Relaxed point defects in GeSi7 (P-43m)

Each is one defect in a periodic cell, named by the atoms that it adds and removes. Nearby atoms may have rearranged, and its site needn't be the most stable one. Unless it was free, the lattice is the bulk crystal's, which may come from another functional.

One interstitial Pd atom (Ge12PdSi84), relaxed in r2SCAN:
97
Lattice="5.4685 10.937 5.4685 5.4685 5.4685 -10.937 -5.4685 10.937 -5.4685" pbc="T T T"
Si 1.323 17.844 -14.98
Si 2.732 10.941 -13.67
Si -0.004 13.67 -13.665
Si 2.732 16.401 -13.663
Si 4.085 12.317 -12.314
Si 1.378 15.027 -12.322
Si 4.066 23.251 -12.32
Si 2.729 8.212 -10.94
Ge -0.002 10.947 -10.935
Si 2.74 13.676 -10.944
Ge 0.004 16.408 -10.941
Si 2.734 19.14 -10.932
Ge 5.471 21.886 -10.932
Si 4.084 9.566 -9.563
Si 1.392 12.326 -9.565
Si -1.376 15.029 -9.564
Si 4.088 15.031 -9.56
Si 1.382 17.79 -9.554
Si 6.844 17.791 -9.558
Si 4.086 20.502 -9.56
Si 6.85 23.27 -9.551
Si 2.725 5.468 -8.195
Si 0.003 8.202 -8.206
Si 5.429 8.229 -8.169
Si 2.736 10.938 -8.208
Si 8.193 10.925 -8.201
Si 0.038 13.7 -8.232
Si 5.468 13.672 -8.203
Si 2.743 16.41 -8.2
Si 8.197 16.406 -8.205
Si 0.002 19.141 -8.201
Si 5.472 19.149 -8.205
Si 2.733 21.875 -8.202
Si 1.392 9.551 -6.863
Si 4.084 12.323 -6.854
Si -1.332 12.373 -6.897
Si 6.844 15.031 -6.851
Si 4.088 17.803 -6.856
Si 4.072 6.853 -6.842
Si 6.843 9.559 -6.842
Si 1.393 15.035 -6.849
Si 1.379 20.5 -6.848
Si 6.844 20.507 -6.85
Si 4.077 23.265 -6.849
Si 2.729 2.741 -5.467
Ge -0.007 5.483 -5.464
Si -2.732 8.201 -5.465
Si 2.73 8.203 -5.46
Pd -2.731 10.929 -5.456
Ge 0.057 10.938 -5.467
Ge 5.471 10.944 -5.463
Si -2.737 13.69 -5.468
Si 2.744 13.676 -5.465
Si 8.194 13.672 -5.465
Ge 0.001 16.404 -5.472
Ge 5.469 16.415 -5.469
Ge 10.877 16.408 -5.465
Si 2.735 19.144 -5.467
Si 1.394 6.846 -4.082
Si 4.089 9.561 -4.089
Si 1.394 12.337 -4.074
Si 6.844 12.328 -4.079
Si -1.379 15.028 -4.087
Si 4.091 15.035 -4.089
Si 9.539 15.018 -4.074
Si 1.384 17.785 -4.093
Si 6.854 17.795 -4.089
Si 4.093 20.496 -4.091
Si -1.314 9.514 -4.036
Si -0.036 19.109 -2.763
Si -0.004 2.744 -2.741
Si 2.745 5.46 -2.737
Si 0.04 8.167 -2.695
Si 2.741 10.937 -2.731
Si 0.004 13.679 -2.727
Si 5.467 13.679 -2.727
Si 2.738 16.407 -2.731
Si 2.739 21.869 -2.747
Si 1.378 4.095 -1.39
Si 4.083 6.856 -1.385
Si 1.387 9.566 -1.374
Si -1.389 12.33 -1.392
Si 4.087 12.324 -1.38
Si 1.382 15.036 -1.377
Si 6.839 15.037 -1.373
Si 4.083 17.803 -1.387
Si 1.319 20.459 -1.43
Ge 0.003 5.467 0.003
Si 2.735 8.207 0.002
Ge -0.007 10.944 -0.005
Ge 5.475 10.946 0.008
Si 2.734 13.672 0.004
Si 1.383 6.854 1.382
Si 4.081 9.566 1.373
Si 6.854 12.33 1.39
Si 4.082 15.037 1.378
Si 4.071 12.34 4.07

One interstitial Pd atom (Ge12PdSi84, charge +1, atomic moments summing to 0.5 μB), relaxed in r2SCAN:
97
Lattice="5.4685 10.937 5.4685 5.4685 5.4685 -10.937 -5.4685 10.937 -5.4685" pbc="T T T"
Si 1.322 17.844 -14.985
Si 2.731 10.942 -13.667
Si 2.735 16.41 -13.666
Si 4.082 12.313 -12.312
Si 1.378 15.022 -12.33
Si 4.066 23.246 -12.316
Si 2.729 8.204 -10.935
Ge -0.001 10.943 -10.935
Si 2.738 13.684 -10.943
Ge 0.006 16.411 -10.942
Si 2.731 19.137 -10.933
Ge 5.47 21.885 -10.933
Si 4.081 9.557 -9.561
Si 1.392 12.318 -9.568
Si -1.376 15.02 -9.566
Si 4.089 15.027 -9.557
Si 1.383 17.784 -9.553
Si 6.846 17.784 -9.557
Si 4.087 20.493 -9.563
Si 6.849 23.26 -9.55
Si 5.427 8.229 -8.165
Si 2.736 10.943 -8.206
Si 8.194 10.928 -8.198
Si 0.04 13.7 -8.233
Si 5.471 13.673 -8.204
Si 2.744 16.413 -8.198
Si 8.196 16.404 -8.205
Si 0.001 19.141 -8.199
Si 5.471 19.147 -8.205
Si 2.732 21.871 -8.203
Si 5.465 24.602 -8.196
Si 1.386 9.547 -6.864
Si 4.088 12.318 -6.853
Si -1.333 12.372 -6.892
Si 4.088 17.799 -6.852
Si 4.079 23.252 -6.85
Si 4.07 6.845 -6.84
Si 6.844 9.553 -6.842
Si 1.392 15.03 -6.849
Si 6.845 15.024 -6.848
Si 1.379 20.493 -6.848
Si 6.846 20.493 -6.848
Si 2.732 2.732 -5.465
Ge -0.006 5.481 -5.465
Si 2.73 8.21 -5.461
Pd -2.742 10.928 -5.456
Ge 0.055 10.947 -5.464
Ge 5.472 10.945 -5.462
Si -2.736 13.697 -5.466
Si 2.743 13.674 -5.469
Si 8.196 13.674 -5.462
Ge 0.002 16.405 -5.469
Ge 5.466 16.411 -5.47
Ge 10.877 16.41 -5.47
Si 2.735 19.146 -5.463
Si 1.394 6.84 -4.086
Si 4.09 9.556 -4.087
Si 1.395 12.334 -4.069
Si 6.845 12.322 -4.079
Si -1.38 15.026 -4.085
Si 4.087 15.025 -4.088
Si 9.543 15.012 -4.071
Si 1.385 17.781 -4.094
Si 6.85 17.782 -4.088
Si 4.093 20.489 -4.085
Si -1.319 9.506 -4.041
Si -0.037 19.106 -2.762
Si -0.003 2.745 -2.74
Si 2.746 5.463 -2.74
Si 0.039 8.171 -2.699
Si 2.743 10.939 -2.727
Si 0.004 13.684 -2.726
Si 5.466 13.677 -2.727
Si 2.737 16.406 -2.733
Si 8.193 16.403 -2.725
Si 5.471 19.135 -2.736
Si 2.735 21.871 -2.741
Si 1.38 4.089 -1.39
Si 4.085 6.848 -1.384
Si 1.388 9.558 -1.373
Si -1.385 12.326 -1.392
Si 4.088 12.318 -1.376
Si 1.383 15.031 -1.375
Si 6.841 15.023 -1.37
Si 4.083 17.792 -1.387
Si 1.319 20.445 -1.428
Ge 0.001 5.469 0.002
Si 2.734 8.202 0.001
Ge -0.005 10.946 -0.004
Ge 5.472 10.941 0.009
Si 2.734 13.673 0.005
Si 2.735 19.128 0.003
Si 1.383 6.846 1.382
Si 4.079 9.555 1.374
Si 6.85 12.32 1.39
Si 4.081 15.03 1.38
Si 4.071 12.333 4.067
